Relaxed crystal structures

Ta2Te2O11 (C2/c), relaxed in r2SCANh:
{"group": "C2/c", "cell": {"a": 27.651, "b": 4.892, "c": 5.32, "beta": 103.8}, "sites": [["Te", "8f", 0.0663, 0.2517, 0.3553], ["Ta", "8f", 0.1987, 0.2529, 0.6064], ["O", "4e", 0, 0.1139, 0.25], ["O", "8f", 0.1329, 0.3785, 0.4591], ["O", "8f", 0.0846, 0.9395, 0.5765], ["O", "8f", 0.0484, 0.5632, 0.1371], ["O", "8f", 0.1863, 0.9296, 0.3863], ["O", "8f", 0.2285, 0.5789, 0.8146]]}

Ta2Te2O11 (P21/c), relaxed in r2SCAN:
{"group": "P2_1/c", "cell": {"a": 26.963, "b": 4.905, "c": 5.339, "beta": 92.73}, "sites": [["Te", "2a", 0, 0, 0], ["Te", "4e", 0.133, 0.0018, 0.0785], ["Te", "2b", 0.5, 0, 0], ["Ta", "4e", 0.2654, 0.0033, 0.1967], ["Ta", "4e", 0.3678, 0.9966, 0.8813], ["O", "4e", 0.0178, 0.3159, 0.1974], ["O", "4e", 0.0666, 0.862, 0.0385], ["O", "4e", 0.1997, 0.1302, 0.1161], ["O", "4e", 0.1517, 0.6876, 0.28], ["O", "4e", 0.1146, 0.315, 0.8794], ["O", "4e", 0.253, 0.6807, 0.988], ["O", "4e", 0.2951, 0.3289, 0.3749], ["O", "4e", 0.3802, 0.319, 0.0901], ["O", "4e", 0.3381, 0.6712, 0.703], ["O", "4e", 0.4335, 0.8681, 0.9619], ["O", "4e", 0.4807, 0.3112, 0.7967]]}

Ta2Te2O11 (P-1), relaxed in r2SCAN:
{"group": "P-1", "cell": {"a": 13.901, "b": 5.194, "c": 5.285, "alpha": 90.17, "beta": 92.98, "gamma": 94.66}, "sites": [["Te", "2i", 0.1307, 0.2787, 0.2828], ["Te", "2i", 0.1317, 0.779, 0.7834], ["Ta", "2i", 0.398, 0.3531, 0.3585], ["Ta", "2i", 0.3981, 0.8488, 0.851], ["O", "2i", -0.0003, 0.1337, 0.2512], ["O", "2i", 0.2634, 0.3903, 0.3073], ["O", "2i", 0.265, 0.7249, 0.8248], ["O", "2i", 0.1613, -0.0197, 0.4855], ["O", "2i", 0.161, 0.0893, -0.0138], ["O", "2i", 0.1015, 0.5778, 0.0816], ["O", "2i", 0.1035, 0.4667, 0.5833], ["O", "2i", 0.4456, 0.6563, 0.5754], ["O", "2i", 0.4378, 0.0745, 0.1511], ["O", "2i", 0.3785, 0.1523, 0.6593], ["O", "2i", 0.4192, 0.5798, 0.0834]]}
